Relaxed crystal structures

Hf8Ge7Te8 (P-4m2), no spin, relaxed in r2SCAN:
{"group": "P-4m2", "cell": {"a": 7.737, "c": 8.524}, "sites": [["Ge", "1b", 0.5, 0.5, 0], ["Ge", "2g", 0, 0.5, -0.0035], ["Ge", "4h", 0.2439, 0.2439, 0], ["Hf", "4j", 0.2588, 0, 0.7579], ["Hf", "4k", 0.2514, 0.5, 0.7551], ["Te", "4j", 0.2451, 0, 0.3675], ["Te", "4k", 0.249, 0.5, 0.3799]]}

CsTa3Te2S4 (Amm2), relaxed in r2SCAN:
{"group": "Amm2", "cell": {"a": 9.113, "b": 10.425, "c": 6.011}, "sites": [["Cs", "2b", 0.5, 0, 0.578], ["Ta", "2a", 0, 0, 0.4349], ["Ta", "4d", 0, 0.1756, 0.9052], ["Te", "4c", 0.2014, 0, 0.0822], ["S", "8f", 0.1672, 0.1676, 0.5813]]}

CsTa2WTe2S4 (Amm2), relaxed in r2SCAN:
{"group": "Amm2", "cell": {"a": 9.139, "b": 10.237, "c": 5.971}, "sites": [["Cs", "2b", 0.5, 0, 0.578], ["W", "2a", 0, 0, 0.4332], ["Ta", "4d", 0, 0.1747, 0.8947], ["Te", "4c", 0.1989, 0, 0.0836], ["S", "8f", 0.1667, 0.1659, 0.5724]]}

Cs2Ta3W3Te4S8 (Pmm2), relaxed in r2SCAN:
{"group": "Pmm2", "cell": {"a": 9.157, "b": 10.214, "c": 5.896}, "sites": [["Cs", "1c", 0.5, 0, 0.578], ["Cs", "1d", 0.5, 0.5, 0.0775], ["W", "1a", 0, 0, 0.4373], ["W", "2g", 0, 0.3211, 0.4083], ["Ta", "1b", 0, 0.5, 0.9473], ["Ta", "2g", 0, 0.1738, 0.909], ["Te", "2e", 0.202, 0, 0.0902], ["Te", "2f", 0.1945, 0.5, 0.5828], ["S", "4i", 0.1659, 0.1664, 0.5824], ["S", "4i", 0.1674, 0.3311, 0.0904]]}

CsTa3TeSe3S2 (Amm2), relaxed in r2SCAN:
{"group": "Amm2", "cell": {"a": 18.398, "b": 10.426, "c": 6.026}, "sites": [["Cs", "2a", 0, 0, 0.578], ["Cs", "2b", 0.5, 0, 0.3822], ["Ta", "4c", 0.2466, 0, 0.4228], ["Ta", "8f", 0.2462, 0.1713, 0.9082], ["Te", "4c", 0.1423, 0, 0.0805], ["S", "8f", 0.1666, 0.167, 0.5797], ["Se", "4c", 0.3312, 0, 0.0784], ["Se", "8f", 0.3387, 0.1676, 0.5807]]}

CsTa3TeSe2S3 (Amm2), relaxed in r2SCAN:
{"group": "Amm2", "cell": {"a": 18.372, "b": 10.388, "c": 5.989}, "sites": [["Cs", "2a", 0, 0, 0.54], ["Cs", "2b", 0.5, 0, 0.3759], ["Ta", "4c", 0.2613, 0, 0.3981], ["Ta", "8f", 0.2619, 0.1686, 0.8909], ["Te", "4c", 0.1563, 0, 0.0593], ["Se", "8f", 0.1712, 0.1678, 0.5604], ["S", "4c", 0.3389, 0, 0.0602], ["S", "8f", 0.3432, 0.167, 0.5603]]}

Cs3Ta8Te4Se6S6 (P-6m2), relaxed in r2SCAN:
{"group": "P-6m2", "cell": {"a": 7.009, "c": 18.146}, "sites": [["Cs", "1c", "1/3", "2/3", 0], ["Cs", "1d", "1/3", "2/3", 0.5], ["Cs", "1f", "2/3", "1/3", 0.5], ["Ta", "2h", "1/3", "2/3", 0.2608], ["Ta", "6n", 0.8232, 0.1768, 0.2629], ["Te", "2g", 0, 0, 0.1644], ["Te", "2g", 0, 0, 0.3646], ["Se", "6n", 0.4997, 0.5003, 0.1695], ["S", "6n", 0.4975, 0.5025, 0.3441]]}

CsTa2WTeSe3S2 (Pmm2), relaxed in r2SCAN:
{"group": "Pmm2", "cell": {"a": 18.501, "b": 10.282, "c": 5.967}, "sites": [["Cs", "1a", 0, 0, 0.668], ["Cs", "2g", 0, 0.2938, 0.2869], ["Cs", "1c", 0.5, 0, 0.3947], ["W", "2e", 0.2426, 0, 0.4393], ["W", "2f", 0.2451, 0.5, 0.9345], ["Ta", "4i", 0.2432, 0.1715, 0.9195], ["Ta", "4i", 0.2441, 0.3302, 0.4168], ["Te", "2e", 0.1398, 0, 0.1044], ["Te", "2f", 0.1413, 0.5, 0.6003], ["S", "4i", 0.1633, 0.1666, 0.5896], ["S", "4i", 0.165, 0.3375, 0.0866], ["Se", "2e", 0.3269, 0, 0.0983], ["Se", "2f", 0.3292, 0.5, 0.5949], ["Se", "4i", 0.3342, 0.1651, 0.5905], ["Se", "4i", 0.3357, 0.3345, 0.0881]]}

K3Ta8Te4Se6S6 (P-6m2), relaxed in r2SCAN:
{"group": "P-6m2", "cell": {"a": 7.003, "c": 16.668}, "sites": [["K", "1c", "1/3", "2/3", 0], ["K", "1d", "1/3", "2/3", 0.5], ["K", "1f", "2/3", "1/3", 0.5], ["Ta", "2h", "1/3", "2/3", 0.2607], ["Ta", "6n", 0.8237, 0.1763, 0.2621], ["Te", "2g", 0, 0, 0.1542], ["Te", "2g", 0, 0, 0.3719], ["Se", "6n", 0.4994, 0.5006, 0.1609], ["S", "6n", 0.498, 0.502, 0.3514]]}

CsTa2WTeSe3S2 (Amm2), relaxed in r2SCAN:
{"group": "Amm2", "cell": {"a": 18.454, "b": 10.264, "c": 5.966}, "sites": [["Cs", "2a", 0, 0, 0.578], ["Cs", "2b", 0.5, 0, 0.3736], ["W", "4c", 0.2461, 0, 0.4195], ["Ta", "8f", 0.2458, 0.1709, 0.9004], ["Te", "4c", 0.1432, 0, 0.0818], ["S", "8f", 0.1662, 0.1651, 0.5716], ["Se", "4c", 0.3305, 0, 0.0781], ["Se", "8f", 0.3377, 0.1656, 0.5725]]}

CsTa2WTeSe3S2 (Cm), relaxed in r2SCAN:
{"group": "Cm", "cell": {"a": 5.963, "b": 10.267, "c": 9.306, "beta": 97.55}, "sites": [["Cs", "2a", 0.578, 0, 0], ["W", "2a", 0.5187, 0, 0.4889], ["Ta", "4b", -0.0003, 0.1708, 0.4887], ["Te", "2a", 0.1386, 0, 0.283], ["S", "4b", 0.6381, 0.1653, 0.3293], ["Se", "2a", 0.2124, 0, 0.6581], ["Se", "4b", 0.709, 0.1656, 0.6724]]}

CsTa2WTeSe3S2 (P1), relaxed in r2SCAN:
{"group": "P1", "cell": {"a": 5.963, "b": 9.278, "c": 5.934, "alpha": 87.29, "beta": 119.97, "gamma": 95.68}, "sites": [["Cs", "1a", 0.578, 0.985, 0], ["Ta", "1a", 0.1946, 0.4913, 0.4117], ["Ta", "1a", 0.8445, 0.4914, 0.7311], ["W", "1a", 0.5309, 0.4902, 0.0551], ["Te", "1a", 0.1656, 0.2869, 0.0656], ["Se", "1a", 0.2231, 0.662, 0.0677], ["Se", "1a", 0.8254, 0.3143, 0.3961], ["Se", "1a", 0.8803, 0.6703, 0.3969], ["S", "1a", 0.4969, 0.3275, 0.7326], ["S", "1a", 0.5488, 0.6567, 0.735]]}
